Relaxed crystal structures

Ba2CuO2Se (P4/mmm), relaxed in r2SCAN:
{"group": "P4/mmm", "cell": {"a": 4.022, "c": 7.464}, "sites": [["Ba", "2g", 0, 0, 0.2479], ["Cu", "1c", 0.5, 0.5, 0], ["O", "2f", 0, 0.5, 0], ["Se", "1d", 0.5, 0.5, 0.5]]}

PrMn2Si2C (P4/mmm), relaxed in r2SCAN:
{"group": "P4/mmm", "cell": {"a": 4.028, "c": 5.418}, "sites": [["Pr", "1a", 0, 0, 0], ["Mn", "2e", 0, 0.5, 0.5], ["Si", "2h", 0.5, 0.5, 0.2241], ["C", "1b", 0, 0, 0.5]]}

LaCr2Si2C (P4/mmm), relaxed in PBEsol:
{"group": "P4/mmm", "cell": {"a": 3.969, "c": 5.383}, "sites": [["La", "1a", 0, 0, 0], ["Cr", "2e", 0, 0.5, 0.5], ["Si", "2h", 0.5, 0.5, 0.2384], ["C", "1b", 0, 0, 0.5]]}

CeMn2Si2C (P4/mmm), relaxed in r2SCAN:
{"group": "P4/mmm", "cell": {"a": 4.016, "c": 5.285}, "sites": [["Ce", "1a", 0, 0, 0], ["Mn", "2e", 0, 0.5, 0.5], ["Si", "2h", 0.5, 0.5, 0.2221], ["C", "1b", 0, 0, 0.5]]}

GdCr2Ge2C (P4/mmm), relaxed in r2SCAN:
{"group": "P4/mmm", "cell": {"a": 3.987, "c": 5.622}, "sites": [["Gd", "1a", 0, 0, 0], ["Cr", "2e", 0, 0.5, 0.5], ["Ge", "2h", 0.5, 0.5, 0.2205], ["C", "1b", 0, 0, 0.5]]}

EuTi2Bi2O (P4/mmm), relaxed in r2SCAN:
{"group": "P4/mmm", "cell": {"a": 4.081, "c": 8.181}, "sites": [["Eu", "1a", 0, 0, 0], ["Ti", "2e", 0, 0.5, 0.5], ["Bi", "2h", 0.5, 0.5, 0.2374], ["O", "1b", 0, 0, 0.5]]}

PrMn2Si2B (P4/mmm), relaxed in r2SCAN:
{"group": "P4/mmm", "cell": {"a": 4.092, "c": 5.487}, "sites": [["Pr", "1a", 0, 0, 0], ["Mn", "2e", 0, 0.5, 0.5], ["Si", "2h", 0.5, 0.5, 0.2267], ["B", "1b", 0, 0, 0.5]]}

PuMo2Si2C (P4/mmm), relaxed in r2SCAN:
{"group": "P4/mmm", "cell": {"a": 4.197, "c": 5.326}, "sites": [["Pu", "1a", 0, 0, 0], ["Mo", "2e", 0, 0.5, 0.5], ["Si", "2h", 0.5, 0.5, 0.2209], ["C", "1b", 0, 0, 0.5]]}

EuMo2Ge2N (P4/mmm), relaxed in r2SCAN:
{"group": "P4/mmm", "cell": {"a": 4.165, "c": 5.695}, "sites": [["Eu", "1a", 0, 0, 0], ["Mo", "2e", 0, 0.5, 0.5], ["Ge", "2h", 0.5, 0.5, 0.2143], ["N", "1b", 0, 0, 0.5]]}

YFe2Al2B (P4/mmm), relaxed in r2SCAN:
{"group": "P4/mmm", "cell": {"a": 4.001, "c": 5.499}, "sites": [["Y", "1a", 0, 0, 0], ["Fe", "2e", 0, 0.5, 0.5], ["Al", "2h", 0.5, 0.5, 0.2397], ["B", "1b", 0, 0, 0.5]]}
